Relaxed structures: P42/nmc ZrO2(100) on P21/m ZrS3(001)

1 cell of ZrO2(100) on 1 of ZrS3(001), with [010] along [010]; the film is strained by +1.1% and −1.1% in the plane and −0.1% along its normal. The learned potential PET-MAD placed the film on the substrate, for up to three pairs of terminations. DFT then relaxed up to 6 Å on each side of the interface, with the rest of the substrate held and the rest of the film rigid, and the same atoms of each slab alone.

The interface (22 O, 18 S and 17 Zr atoms), relaxed in r2SCAN+rVV10:
57
Lattice="3.6367 0 0 0 5.1429 0 0 0 57.6" pbc="T T F"
S 0.903 1.978 6.558
S 0.91 5.057 6.552
Zr 2.726 0.947 8.127
S 2.728 3.519 9.04
S 0.908 0.942 9.991
Zr 0.909 3.515 10.903
S 2.728 2.474 12.463
S 2.728 4.537 12.483
S 0.909 1.086 15.502
S 0.909 3.149 15.522
Zr 2.728 2.108 17.082
S 2.728 4.681 17.979
S 0.909 2.108 18.952
Zr 0.909 4.681 19.849
S 2.728 0.56 21.429
S 2.728 3.64 21.409
S 0.909 2.251 24.449
S 0.909 4.315 24.469
Zr 2.728 3.274 26.028
S 2.728 0.702 26.925
S 0.91 3.267 27.898
Zr 0.91 0.691 28.795
S 2.729 4.802 30.342
S 2.729 1.725 30.371
O 0.917 0.868 32.998
O 0.918 3.318 32.961
Zr 2.736 2.199 33.253
Zr 0.918 4.725 34.573
O 2.736 0.935 34.81
O 2.736 3.545 34.804
O 0.918 0.291 36.58
Zr 2.736 1.901 36.696
O 0.918 2.85 36.699
O 2.736 0.819 38.4
O 2.736 3.395 38.4
Zr 0.918 4.407 38.401
O 0.917 0.288 40.198
Zr 2.735 1.843 40.197
O 0.917 2.855 40.197
O 2.736 0.819 41.992
O 2.736 3.395 41.993
Zr 0.918 4.407 41.993
O 0.917 0.288 43.79
Zr 2.735 1.843 43.789
O 0.917 2.855 43.789
O 2.736 0.819 45.584
O 2.736 3.395 45.585
Zr 0.918 4.407 45.585
Zr 2.733 1.902 47.274
O 0.917 2.835 47.267
O 0.921 0.28 47.415
O 2.739 0.993 49.185
O 2.737 3.599 49.204
Zr 0.921 4.789 49.451
Zr 2.737 2.264 50.736
O 0.919 0.95 51.009
O 0.919 3.382 51.057

The strained slab of P42/nmc ZrO2(100) alone (22 O and 11 Zr atoms), relaxed in r2SCAN+rVV10:
33
Lattice="3.6367 0 0 0 5.1429 0 0 0 32" pbc="T T F"
O 0.919 0.96 7
O 0.919 3.398 6.954
Zr 2.738 2.269 7.262
Zr 0.919 4.793 8.554
O 2.737 0.99 8.806
O 2.737 3.597 8.803
O 0.92 0.311 10.58
Zr 2.736 1.925 10.711
O 0.918 2.867 10.718
O 2.737 0.839 12.407
O 2.737 3.415 12.407
Zr 0.919 4.427 12.408
O 0.918 0.308 14.204
Zr 2.736 1.863 14.204
O 0.918 2.874 14.204
O 2.737 0.839 15.999
O 2.737 3.415 15.999
Zr 0.919 4.427 16
O 0.918 0.308 17.797
Zr 2.736 1.863 17.796
O 0.918 2.874 17.796
O 2.737 0.839 19.591
O 2.737 3.415 19.592
Zr 0.919 4.427 19.592
Zr 2.734 1.922 21.28
O 0.917 2.855 21.274
O 0.922 0.3 21.422
O 2.74 1.013 23.192
O 2.738 3.619 23.211
Zr 0.922 4.809 23.457
Zr 2.738 2.283 24.743
O 0.92 0.969 25.016
O 0.92 3.402 25.064
